Relaxed surfaces of Rh3In5TeGa (Fmm2)

Miller indices refer to the conventional cell with roughly a = 13.2 Å, b = 13.2 Å, c = 9.3 Å. A slab's termination, or an adsorbate's site, needn't be the most stable one. Unless it was free, the lattice is the bulk crystal's, which may come from another functional.

A (100) slab with H added as an adsorbate (4 Ga, 1 H, 20 In, 12 Rh and 4 Te atoms), relaxed in RPBE with the first 27 atoms held:
41
Lattice="8.211 0 0 -2.7238 7.7461 0 0 0 27.8149" pbc="T T F"
In 3.97 0.012 6.149
Te 4.565 6.289 6.886
Rh -0.98 6.541 7.03
Rh 6.353 1.034 7.057
Ga 0.751 1.079 7.405
In 4.306 2.807 7.685
In 1.114 4.794 7.664
Rh 1.813 2.573 9.216
Rh 3.56 5 9.217
In 7.245 2.399 9.329
In 6.362 5.15 9.256
In 2.765 7.631 9.322
In -0.146 7.688 9.414
In 4.042 2.754 10.925
In 1.256 4.747 10.917
Ga 0.76 1.133 11.342
Te 4.513 6.34 11.549
Rh 6.349 1.145 11.683
Rh -1.021 6.373 11.687
In 6.764 3.744 12.643
In 1.297 7.617 12.672
Rh 4.446 2.5 13.628
Rh 0.881 5.018 13.631
Te 1.769 2.467 13.765
Ga 3.504 5.006 13.973
In 6.724 0.874 14.397
In -1.426 6.627 14.39
In 5.276 3.826 15.917
In -0.015 3.782 16.003
In 1.791 6.28 15.964
Rh 0.81 1.133 16.092
In 3.596 1.282 16.067
Rh 4.55 6.466 16.109
In 6.53 0.961 17.636
In -1.269 6.67 17.627
Ga 3.474 5.032 17.973
Rh 4.415 2.709 18.287
Rh 0.853 5.056 18.321
Te 1.732 2.466 18.397
H 0.916 6.658 18.569
In 6.626 3.935 19.184

A (100) slab with H added as an adsorbate (4 Ga, 1 H, 20 In, 12 Rh and 4 Te atoms), relaxed in RPBE with the first 27 atoms held:
41
Lattice="8.211 0 0 -2.7238 7.7461 0 0 0 27.8149" pbc="T T F"
In 3.97 0.012 6.149
Te 4.565 6.289 6.886
Rh -0.98 6.541 7.03
Rh 6.353 1.034 7.057
Ga 0.751 1.079 7.405
In 4.306 2.807 7.685
In 1.114 4.794 7.664
Rh 1.813 2.573 9.216
Rh 3.56 5 9.217
In 7.245 2.399 9.329
In 6.362 5.15 9.256
In 2.765 7.631 9.322
In -0.146 7.688 9.414
In 4.042 2.754 10.925
In 1.256 4.747 10.917
Ga 0.76 1.133 11.342
Te 4.513 6.34 11.549
Rh 6.349 1.145 11.683
Rh -1.021 6.373 11.687
In 6.764 3.744 12.643
In 1.297 7.617 12.672
Rh 4.446 2.5 13.628
Rh 0.881 5.018 13.631
Te 1.769 2.467 13.765
Ga 3.504 5.006 13.973
In 6.724 0.874 14.397
In -1.426 6.627 14.39
In 5.335 3.83 15.898
In 0.027 3.753 15.973
In 1.755 6.307 15.963
Rh 0.809 1.122 16.104
In 3.617 1.317 16.118
Rh 4.551 6.442 16.094
In 6.553 0.909 17.63
In -1.192 6.644 17.611
Ga 3.431 4.962 17.862
Rh 0.88 4.916 18.23
Te 1.808 2.397 18.423
Rh 4.549 2.784 18.39
In 6.842 3.812 19.187
H 4.308 3.896 19.571

A (100) slab with OH added as an adsorbate (4 Ga, 1 H, 20 In, 1 O, 12 Rh and 4 Te atoms), relaxed in RPBE with the first 27 atoms held:
42
Lattice="8.211 0 0 -2.7238 7.7461 0 0 0 27.8149" pbc="T T F"
In 3.97 0.012 6.149
Te 4.565 6.289 6.886
Rh -0.98 6.541 7.03
Rh 6.353 1.034 7.057
Ga 0.751 1.079 7.405
In 4.306 2.807 7.685
In 1.114 4.794 7.664
Rh 1.813 2.573 9.216
Rh 3.56 5 9.217
In 7.245 2.399 9.329
In 6.362 5.15 9.256
In 2.765 7.631 9.322
In -0.146 7.688 9.414
In 4.042 2.754 10.925
In 1.256 4.747 10.917
Ga 0.76 1.133 11.342
Te 4.513 6.34 11.549
Rh 6.349 1.145 11.683
Rh -1.021 6.373 11.687
In 6.764 3.744 12.643
In 1.297 7.617 12.672
Rh 4.446 2.5 13.628
Rh 0.881 5.018 13.631
Te 1.769 2.467 13.765
Ga 3.504 5.006 13.973
In 6.724 0.874 14.397
In -1.426 6.627 14.39
In 5.289 3.816 15.877
In 3.62 1.233 16.037
In -0.009 3.779 16.032
In 1.828 6.202 16.027
Rh 0.819 1.143 16.056
Rh 4.569 6.466 16.129
In 6.552 0.905 17.633
In -1.169 6.729 17.649
Ga 3.784 5.089 18.101
Rh 4.499 2.668 18.238
Te 1.849 2.495 18.35
Rh 0.79 4.971 18.316
In 6.707 3.881 19.143
O 2.68 5.873 19.488
H 2.724 5.339 20.3

A (100) slab with OH added as an adsorbate (4 Ga, 1 H, 20 In, 1 O, 12 Rh and 4 Te atoms), relaxed in RPBE with the first 27 atoms held:
42
Lattice="8.211 0 0 -2.7238 7.7461 0 0 0 27.8149" pbc="T T F"
In 3.97 0.012 6.149
Te 4.565 6.289 6.886
Rh -0.98 6.541 7.03
Rh 6.353 1.034 7.057
Ga 0.751 1.079 7.405
In 4.306 2.807 7.685
In 1.114 4.794 7.664
Rh 1.813 2.573 9.216
Rh 3.56 5 9.217
In 7.245 2.399 9.329
In 6.362 5.15 9.256
In 2.765 7.631 9.322
In -0.146 7.688 9.414
In 4.042 2.754 10.925
In 1.256 4.747 10.917
Ga 0.76 1.133 11.342
Te 4.513 6.34 11.549
Rh 6.349 1.145 11.683
Rh -1.021 6.373 11.687
In 6.764 3.744 12.643
In 1.297 7.617 12.672
Rh 4.446 2.5 13.628
Rh 0.881 5.018 13.631
Te 1.769 2.467 13.765
Ga 3.504 5.006 13.973
In 6.724 0.874 14.397
In -1.426 6.627 14.39
In 5.248 3.804 15.939
In 3.605 1.228 16.046
In -0.037 3.72 15.96
In 1.787 6.194 16.007
Rh 4.555 6.438 16.017
Rh 0.769 1.09 16.146
In -1.189 6.644 17.631
In 6.496 0.741 17.789
Ga 3.536 5.087 18.052
Rh 0.804 4.841 18.243
Rh 4.446 2.655 18.274
Te 1.809 2.41 18.401
In 6.688 3.804 19.166
O 3.778 6.596 19.33
H 3.134 6.611 20.06

A (311) slab with H added as an adsorbate (4 Ga, 1 H, 20 In, 12 Rh and 4 Te atoms), relaxed in RPBE with the first 22 atoms held:
41
Lattice="8.211 0 0 -0.0199 13.4312 0 0 0 22.1421" pbc="T T F"
In 6.961 3.658 5.957
In 5.332 6.878 6.081
In 3.846 1.798 6.928
In 1.786 4.837 6.946
In 3.902 11.796 6.985
Te 7.242 0.025 7.167
Te 1.789 8.92 7.197
Rh 1.703 13.418 7.228
Rh 4.543 4.513 7.302
Rh 4.411 9.05 7.462
Ga 3.54 6.743 8.334
Rh 6.333 11.22 8.363
In 0.911 2.316 8.508
Rh 6.301 2.333 8.498
Rh 0.866 6.894 8.624
Ga 0.796 11.396 8.638
In 6.794 5.124 8.765
In 6.751 8.487 8.824
In 5.383 0.025 9.836
In 2.475 0.079 9.806
In 3.985 3.403 9.763
In 4.051 10.218 9.829
In 1.2 8.487 10.821
In 1.22 5.152 10.871
Rh 7.184 6.713 10.969
Te 4.431 6.845 10.989
In 7.262 11.244 11.018
Te 7.295 2.304 11.159
Rh 1.824 11.257 11.209
Rh 1.801 2.389 11.26
Ga 0.784 0.027 12.109
Rh 3.559 4.523 12.193
Rh 6.37 0.095 12.316
Ga 6.111 4.847 12.313
Rh 3.539 9.051 12.277
H 2.26 3.426 12.649
In 4.185 1.744 12.705
In 4.336 11.687 12.735
In 6.33 8.731 12.773
In 1.19 9.899 13.658
In 3.068 6.732 13.827

A (311) slab with H added as an adsorbate (4 Ga, 1 H, 20 In, 12 Rh and 4 Te atoms), relaxed in RPBE with the first 22 atoms held:
41
Lattice="8.211 0 0 -0.0199 13.4312 0 0 0 22.1421" pbc="T T F"
In 2.875 6.655 5.849
In 1.239 9.877 5.997
In 4.049 1.75 6.933
In 6.388 8.777 6.877
In 4.315 11.713 6.907
Rh 6.315 0.153 7.298
Ga 6.153 4.759 7.34
Rh 3.58 9.059 7.361
Ga 0.812 0.094 7.474
Rh 3.624 4.468 7.461
Rh 1.716 2.384 8.403
Te 7.245 2.299 8.544
Te 4.502 6.79 8.52
Rh 1.803 11.205 8.5
In 7.284 11.437 8.635
Rh 7.184 6.71 8.664
In 1.241 8.497 8.815
In 1.283 5.136 8.875
In 5.383 0.025 9.806
In 2.475 0.079 9.836
In 4.051 10.218 9.813
In 3.985 3.403 9.879
In 6.815 5.14 10.878
In 6.797 8.497 10.85
Rh 0.849 6.891 10.988
Ga 0.794 11.3 11.046
Rh 6.232 2.305 11.132
In 0.839 2.379 11.167
Ga 3.472 6.733 11.16
Rh 6.287 11.196 11.272
Rh 4.471 9.13 12.238
Rh 4.527 4.52 12.317
Rh 1.68 0.001 12.391
Te 7.227 0.04 12.456
Te 1.824 8.864 12.479
H 5.868 10.095 12.648
In 3.822 11.846 12.632
In 3.798 1.81 12.694
In 1.791 4.855 12.695
In 5.123 6.85 13.562
In 6.914 3.642 13.69

A (311) slab with H added as an adsorbate (4 Ga, 1 H, 20 In, 12 Rh and 4 Te atoms), relaxed in RPBE with the first 22 atoms held:
41
Lattice="8.211 0 0 -0.0199 13.4312 0 0 0 22.1421" pbc="T T F"
In 6.961 3.658 5.957
In 5.332 6.878 6.081
In 3.846 1.798 6.928
In 1.786 4.837 6.946
In 3.902 11.796 6.985
Te 7.242 0.025 7.167
Te 1.789 8.92 7.197
Rh 1.703 13.418 7.228
Rh 4.543 4.513 7.302
Rh 4.411 9.05 7.462
Ga 3.54 6.743 8.334
Rh 6.333 11.22 8.363
In 0.911 2.316 8.508
Rh 6.301 2.333 8.498
Rh 0.866 6.894 8.624
Ga 0.796 11.396 8.638
In 6.794 5.124 8.765
In 6.751 8.487 8.824
In 5.383 0.025 9.836
In 2.475 0.079 9.806
In 3.985 3.403 9.763
In 4.051 10.218 9.829
In 1.223 8.485 10.795
In 1.256 5.119 10.96
Rh 7.228 6.7 11.044
Te 4.426 6.88 11.007
In 7.254 11.264 11.013
Te 7.317 2.277 11.151
Rh 1.786 2.354 11.184
Rh 1.814 11.262 11.208
Ga 0.786 0.035 12.13
Rh 3.645 4.507 12.169
Ga 6.096 4.73 12.205
Rh 6.338 0.112 12.327
Rh 3.525 9.074 12.286
In 4.109 1.795 12.715
H 7.291 6.579 12.677
In 4.275 11.752 12.744
In 6.304 8.859 12.787
In 1.161 9.875 13.634
In 3.002 6.674 13.798

A (311) slab with OH added as an adsorbate (4 Ga, 1 H, 20 In, 1 O, 12 Rh and 4 Te atoms), relaxed in RPBE with the first 22 atoms held:
42
Lattice="8.211 0 0 -0.0199 13.4312 0 0 0 22.1421" pbc="T T F"
In 6.961 3.658 5.957
In 5.332 6.878 6.081
In 3.846 1.798 6.928
In 1.786 4.837 6.946
In 3.902 11.796 6.985
Te 7.242 0.025 7.167
Te 1.789 8.92 7.197
Rh 1.703 13.418 7.228
Rh 4.543 4.513 7.302
Rh 4.411 9.05 7.462
Ga 3.54 6.743 8.334
Rh 6.333 11.22 8.363
In 0.911 2.316 8.508
Rh 6.301 2.333 8.498
Rh 0.866 6.894 8.624
Ga 0.796 11.396 8.638
In 6.794 5.124 8.765
In 6.751 8.487 8.824
In 5.383 0.025 9.836
In 2.475 0.079 9.806
In 3.985 3.403 9.763
In 4.051 10.218 9.829
In 1.185 8.483 10.851
Rh 7.189 6.724 10.966
Te 4.385 6.826 10.958
In 7.27 11.251 11.012
Te 7.302 2.307 11.148
In 1.187 5.118 11.09
Rh 1.786 2.362 11.196
Rh 1.817 11.259 11.24
Ga 0.784 0.046 12.124
Rh 3.649 4.481 12.184
Rh 6.368 0.121 12.32
Ga 6.12 4.865 12.292
Rh 3.588 9.027 12.299
In 4.13 1.779 12.712
In 6.341 8.677 12.744
In 4.385 11.714 12.683
In 1.528 9.968 13.688
In 3.118 6.649 13.837
O 7.769 9.381 14.494
H 7.346 10.1 14.997

A (311) slab with OH added as an adsorbate (4 Ga, 1 H, 20 In, 1 O, 12 Rh and 4 Te atoms), relaxed in RPBE with the first 22 atoms held:
42
Lattice="8.211 0 0 -0.0199 13.4312 0 0 0 22.1421" pbc="T T F"
In 2.875 6.655 5.849
In 1.239 9.877 5.997
In 4.049 1.75 6.933
In 6.388 8.777 6.877
In 4.315 11.713 6.907
Rh 6.315 0.153 7.298
Ga 6.153 4.759 7.34
Rh 3.58 9.059 7.361
Ga 0.812 0.094 7.474
Rh 3.624 4.468 7.461
Rh 1.716 2.384 8.403
Te 7.245 2.299 8.544
Te 4.502 6.79 8.52
Rh 1.803 11.205 8.5
In 7.284 11.437 8.635
Rh 7.184 6.71 8.664
In 1.241 8.497 8.815
In 1.283 5.136 8.875
In 5.383 0.025 9.806
In 2.475 0.079 9.836
In 4.051 10.218 9.813
In 3.985 3.403 9.879
In 6.808 5.133 10.919
Rh 0.852 6.889 10.982
In 6.782 8.515 10.955
Ga 0.791 11.288 11.04
Ga 3.481 6.807 11.142
Rh 6.24 2.315 11.168
In 0.829 2.375 11.159
Rh 6.286 11.23 11.222
Rh 4.354 9.054 12.183
Rh 4.478 4.535 12.327
Rh 1.662 13.397 12.39
Te 1.737 8.879 12.507
Te 7.211 13.43 12.468
In 3.869 11.796 12.642
In 3.731 1.793 12.653
In 1.794 4.906 12.691
In 5.09 6.876 13.596
In 6.469 3.505 13.879
O 0.33 4.451 14.316
H 0.761 4.038 15.085

A (311) slab with OH added as an adsorbate (4 Ga, 1 H, 20 In, 1 O, 12 Rh and 4 Te atoms), relaxed in RPBE with the first 22 atoms held:
42
Lattice="8.211 0 0 -0.0199 13.4312 0 0 0 22.1421" pbc="T T F"
In 6.961 3.658 5.957
In 5.332 6.878 6.081
In 3.846 1.798 6.928
In 1.786 4.837 6.946
In 3.902 11.796 6.985
Te 7.242 0.025 7.167
Te 1.789 8.92 7.197
Rh 1.703 13.418 7.228
Rh 4.543 4.513 7.302
Rh 4.411 9.05 7.462
Ga 3.54 6.743 8.334
Rh 6.333 11.22 8.363
In 0.911 2.316 8.508
Rh 6.301 2.333 8.498
Rh 0.866 6.894 8.624
Ga 0.796 11.396 8.638
In 6.794 5.124 8.765
In 6.751 8.487 8.824
In 5.383 0.025 9.836
In 2.475 0.079 9.806
In 3.985 3.403 9.763
In 4.051 10.218 9.829
In 1.162 8.458 10.887
In 1.202 5.11 11.003
Rh 7.173 6.713 10.962
Te 4.399 6.893 11.009
In 7.268 11.279 11.012
Rh 1.813 11.212 11.074
Te 7.309 2.296 11.191
Rh 1.784 2.353 11.202
Rh 3.643 4.518 12.17
Ga 0.791 13.425 12.185
Rh 6.312 0.117 12.319
Ga 6.112 4.83 12.251
Rh 3.482 9.111 12.3
In 4.102 1.786 12.687
In 6.319 8.752 12.757
In 4.366 11.682 12.771
In 1.247 10.269 13.68
In 3.039 6.711 13.821
O 1.263 12.796 13.999
H 0.723 13.196 14.705

A (311) slab (4 Ga, 20 In, 12 Rh and 4 Te atoms), relaxed in RPBE with the first 22 atoms held:
40
Lattice="8.211 0 0 -0.0199 13.4312 0 0 0 22.1421" pbc="T T F"
In 2.875 6.655 5.849
In 1.239 9.877 5.997
In 4.049 1.75 6.933
In 6.388 8.777 6.877
In 4.315 11.713 6.907
Rh 6.315 0.153 7.298
Ga 6.153 4.759 7.34
Rh 3.58 9.059 7.361
Ga 0.812 0.094 7.474
Rh 3.624 4.468 7.461
Rh 1.716 2.384 8.403
Te 7.245 2.299 8.544
Te 4.502 6.79 8.52
Rh 1.803 11.205 8.5
In 7.284 11.437 8.635
Rh 7.184 6.71 8.664
In 1.241 8.497 8.815
In 1.283 5.136 8.875
In 5.383 0.025 9.806
In 2.475 0.079 9.836
In 4.051 10.218 9.813
In 3.985 3.403 9.879
In 6.798 5.153 10.872
Rh 0.844 6.905 10.99
In 6.783 8.527 10.951
Ga 0.808 11.289 11.049
Rh 6.236 2.289 11.13
In 0.844 2.366 11.171
Ga 3.464 6.78 11.155
Rh 6.301 11.238 11.221
Rh 4.363 9.05 12.177
Rh 4.535 4.504 12.317
Rh 1.69 13.418 12.396
Te 7.244 0.013 12.459
Te 1.753 8.886 12.517
In 3.888 11.807 12.637
In 3.804 1.805 12.707
In 1.801 4.857 12.667
In 5.128 6.846 13.549
In 6.931 3.623 13.679

A (101) slab with H added as an adsorbate (4 Ga, 1 H, 20 In, 12 Rh and 4 Te atoms), relaxed in RPBE with the first 21 atoms held:
41
Lattice="8.2414 0 0 0 13.4004 0 0 0 22.1421" pbc="T T F"
Te 2.558 0 6.038
In 1.251 4.917 6.88
In 1.251 8.483 6.88
In 7.498 1.979 7.042
In 7.498 11.422 7.042
Te 4.663 6.7 7.178
Rh 7.425 6.7 7.326
Rh 2.005 2.192 7.357
Rh 2.005 11.209 7.357
Ga 0.879 0 8.346
Rh 3.619 4.51 8.4
Rh 3.619 8.89 8.4
In 6.463 4.409 8.524
In 6.463 8.991 8.524
Rh 6.425 0 8.578
In 4.252 1.722 8.831
In 4.252 11.679 8.831
In 1.466 3.35 9.769
Te 0.053 6.7 9.8
Ga 3.003 6.7 9.842
In 1.466 10.05 9.769
In 6.885 11.725 10.746
In 6.905 1.669 10.765
In 4.693 4.45 11.025
In 4.688 8.972 11.023
Te 1.939 13.397 10.96
Rh 4.632 13.397 10.973
Rh 7.555 4.476 11.114
Rh 7.529 8.89 11.124
Ga 6.333 6.685 12.054
Rh 3.7 6.716 12.215
Rh 0.907 11.187 12.266
Rh 0.953 2.23 12.386
In 3.836 1.997 12.705
In 1.657 4.964 12.658
In 1.67 8.497 12.673
In 3.699 11.443 12.787
Ga 0.25 13.369 13.37
In 6.785 10.251 13.611
In 6.816 3.209 13.662
H 1.749 1.838 13.771

A (101) slab with H added as an adsorbate (4 Ga, 1 H, 20 In, 12 Rh and 4 Te atoms), relaxed in RPBE with the first 21 atoms held:
41
Lattice="8.2414 0 0 0 13.4004 0 0 0 22.1421" pbc="T T F"
Te 2.558 0 6.038
In 1.251 4.917 6.88
In 1.251 8.483 6.88
In 7.498 1.979 7.042
In 7.498 11.422 7.042
Te 4.663 6.7 7.178
Rh 7.425 6.7 7.326
Rh 2.005 2.192 7.357
Rh 2.005 11.209 7.357
Ga 0.879 0 8.346
Rh 3.619 4.51 8.4
Rh 3.619 8.89 8.4
In 6.463 4.409 8.524
In 6.463 8.991 8.524
Rh 6.425 0 8.578
In 4.252 1.722 8.831
In 4.252 11.679 8.831
In 1.466 3.35 9.769
Te 0.053 6.7 9.8
Ga 3.003 6.7 9.842
In 1.466 10.05 9.769
In 6.919 1.669 10.744
In 6.919 11.731 10.744
Te 1.948 0 10.96
Rh 4.682 0 11.032
In 4.699 4.44 11.018
In 4.699 8.96 11.018
Rh 7.54 4.505 11.128
Rh 7.54 8.896 11.128
Ga 6.325 6.7 12.061
Rh 3.7 6.7 12.207
Rh 0.933 2.211 12.276
Rh 0.933 11.19 12.276
H 4.76 0 12.672
In 1.635 4.955 12.675
In 1.635 8.445 12.675
In 3.682 2.116 12.785
In 3.682 11.285 12.785
Ga 0.492 0 13.469
In 6.819 3.121 13.606
In 6.819 10.279 13.606

A (101) slab with H added as an adsorbate (4 Ga, 1 H, 20 In, 12 Rh and 4 Te atoms), relaxed in RPBE with the first 23 atoms held:
41
Lattice="8.2414 0 0 0 13.4004 0 0 0 22.1421" pbc="T T F"
In 6.77 3.072 6.028
In 6.77 10.329 6.028
Ga 0.265 0 6.185
In 3.743 2.039 6.897
In 3.743 11.361 6.897
In 1.665 4.911 6.95
In 1.665 8.489 6.95
Rh 0.907 2.229 7.357
Rh 3.665 6.7 7.365
Ga 6.428 6.7 7.445
Rh 0.907 11.171 7.357
Te 1.912 0 8.533
Rh 7.538 4.51 8.482
Rh 7.538 8.89 8.482
Rh 4.678 0 8.583
In 4.726 4.628 8.653
In 4.726 8.773 8.653
In 6.919 1.722 8.933
In 6.919 11.679 8.933
Te 0.053 6.7 9.842
Ga 3.003 6.7 9.8
In 1.466 3.35 9.873
In 1.466 10.05 9.873
In 4.341 1.711 10.933
In 4.341 11.69 10.933
Rh 6.564 0 11.014
Ga 0.924 0.001 11.118
In 6.397 4.391 11.236
Rh 3.559 4.569 11.199
Rh 3.559 8.831 11.199
In 6.397 9.008 11.237
Rh 2.029 2.213 12.269
Rh 2.029 11.186 12.268
Te 4.626 6.7 12.496
Rh 7.449 6.698 12.487
In 7.569 1.921 12.632
In 7.57 11.479 12.63
In 1.206 4.885 12.739
In 1.207 8.514 12.739
Te 2.517 -0.001 13.564
H 7.236 6.692 14.065

A (101) slab with OH added as an adsorbate (4 Ga, 1 H, 20 In, 1 O, 12 Rh and 4 Te atoms), relaxed in RPBE with the first 21 atoms held:
42
Lattice="8.2414 0 0 0 13.4004 0 0 0 22.1421" pbc="T T F"
Te 2.558 0 6.038
In 1.251 4.917 6.88
In 1.251 8.483 6.88
In 7.498 1.979 7.042
In 7.498 11.422 7.042
Te 4.663 6.7 7.178
Rh 7.425 6.7 7.326
Rh 2.005 2.192 7.357
Rh 2.005 11.209 7.357
Ga 0.879 0 8.346
Rh 3.619 4.51 8.4
Rh 3.619 8.89 8.4
In 6.463 4.409 8.524
In 6.463 8.991 8.524
Rh 6.425 0 8.578
In 4.252 1.722 8.831
In 4.252 11.679 8.831
In 1.466 3.35 9.769
Te 0.053 6.7 9.8
Ga 3.003 6.7 9.842
In 1.466 10.05 9.769
In 6.878 1.654 10.799
In 6.889 11.739 10.791
Te 1.923 0.027 10.906
In 4.692 4.41 11.029
In 4.696 8.968 11.024
Rh 4.626 13.38 10.971
Rh 7.538 4.501 11.12
Rh 7.535 8.906 11.159
Ga 6.335 6.689 12.059
Rh 3.724 6.675 12.205
Rh 0.933 2.223 12.275
Rh 0.992 11.251 12.311
In 1.762 8.488 12.602
In 1.69 4.908 12.661
In 3.726 1.933 12.779
In 3.734 11.485 12.783
Ga 0.525 0.048 13.473
In 6.82 3.158 13.647
In 7.18 10.166 13.592
O 5.266 10.799 14.465
H 4.862 10.086 14.991

A (101) slab with OH added as an adsorbate (4 Ga, 1 H, 20 In, 1 O, 12 Rh and 4 Te atoms), relaxed in RPBE with the first 21 atoms held:
42
Lattice="8.2414 0 0 0 13.4004 0 0 0 22.1421" pbc="T T F"
Te 2.558 0 6.038
In 1.251 4.917 6.88
In 1.251 8.483 6.88
In 7.498 1.979 7.042
In 7.498 11.422 7.042
Te 4.663 6.7 7.178
Rh 7.425 6.7 7.326
Rh 2.005 2.192 7.357
Rh 2.005 11.209 7.357
Ga 0.879 0 8.346
Rh 3.619 4.51 8.4
Rh 3.619 8.89 8.4
In 6.463 4.409 8.524
In 6.463 8.991 8.524
Rh 6.425 0 8.578
In 4.252 1.722 8.831
In 4.252 11.679 8.831
In 1.466 3.35 9.769
Te 0.053 6.7 9.8
Ga 3.003 6.7 9.842
In 1.466 10.05 9.769
In 6.885 1.65 10.768
In 6.849 11.737 10.843
In 4.72 4.447 11.045
In 4.733 8.924 11.024
Rh 7.569 8.944 11.043
Te 1.916 13.372 10.955
Rh 4.609 13.391 10.966
Rh 7.546 4.509 11.135
Rh 3.685 6.687 12.209
Ga 6.35 6.71 12.225
Rh 0.924 2.195 12.267
Rh 0.905 11.154 12.296
In 1.68 4.894 12.649
In 1.695 8.483 12.652
In 3.71 1.956 12.759
In 3.715 11.414 12.773
Ga 0.486 13.383 13.461
In 6.822 3.106 13.611
In 6.846 9.992 13.678
O 6.975 7.443 13.953
H 6.484 7.073 14.708

A (101) slab with OH added as an adsorbate (4 Ga, 1 H, 20 In, 1 O, 12 Rh and 4 Te atoms), relaxed in RPBE with the first 21 atoms held:
42
Lattice="8.2414 0 0 0 13.4004 0 0 0 22.1421" pbc="T T F"
Te 2.558 0 6.038
In 1.251 4.917 6.88
In 1.251 8.483 6.88
In 7.498 1.979 7.042
In 7.498 11.422 7.042
Te 4.663 6.7 7.178
Rh 7.425 6.7 7.326
Rh 2.005 2.192 7.357
Rh 2.005 11.209 7.357
Ga 0.879 0 8.346
Rh 3.619 4.51 8.4
Rh 3.619 8.89 8.4
In 6.463 4.409 8.524
In 6.463 8.991 8.524
Rh 6.425 0 8.578
In 4.252 1.722 8.831
In 4.252 11.679 8.831
In 1.466 3.35 9.769
Te 0.053 6.7 9.8
Ga 3.003 6.7 9.842
In 1.466 10.05 9.769
In 6.894 1.659 10.765
In 6.894 11.741 10.765
Rh 4.632 0 10.936
Te 1.941 0.001 10.965
In 4.697 4.435 11.032
In 4.697 8.966 11.032
Rh 7.519 4.496 11.135
Rh 7.519 8.904 11.135
Ga 6.335 6.7 12.075
Rh 3.7 6.7 12.218
Rh 0.96 2.214 12.262
Rh 0.96 11.188 12.261
In 1.674 4.911 12.663
In 1.676 8.492 12.663
In 3.76 1.832 12.909
In 3.76 11.569 12.908
In 6.845 2.971 13.628
In 6.846 10.43 13.628
Ga 0.907 0.001 13.666
O 2.953 0.002 14.394
H 3.107 0.004 15.355

A (101) slab (4 Ga, 20 In, 12 Rh and 4 Te atoms), relaxed in RPBE with the first 21 atoms held:
40
Lattice="8.2414 0 0 0 13.4004 0 0 0 22.1421" pbc="T T F"
Te 2.558 0 6.038
In 1.251 4.917 6.88
In 1.251 8.483 6.88
In 7.498 1.979 7.042
In 7.498 11.422 7.042
Te 4.663 6.7 7.178
Rh 7.425 6.7 7.326
Rh 2.005 2.192 7.357
Rh 2.005 11.209 7.357
Ga 0.879 0 8.346
Rh 3.619 4.51 8.4
Rh 3.619 8.89 8.4
In 6.463 4.409 8.524
In 6.463 8.991 8.524
Rh 6.425 0 8.578
In 4.252 1.722 8.831
In 4.252 11.679 8.831
In 1.466 3.35 9.769
Te 0.053 6.7 9.8
Ga 3.003 6.7 9.842
In 1.466 10.05 9.769
In 6.889 1.659 10.763
In 6.88 11.74 10.774
Te 1.932 0.001 10.945
Rh 4.621 0.004 10.963
In 4.691 4.425 11.03
In 4.689 8.973 11.034
Rh 7.536 4.502 11.125
Rh 7.535 8.899 11.122
Ga 6.327 6.7 12.05
Rh 3.703 6.697 12.21
Rh 0.921 2.211 12.274
Rh 0.922 11.188 12.27
In 1.673 4.918 12.669
In 1.67 8.478 12.668
In 3.71 1.957 12.778
In 3.709 11.445 12.777
Ga 0.489 13.398 13.455
In 6.803 3.091 13.613
In 6.803 10.297 13.62
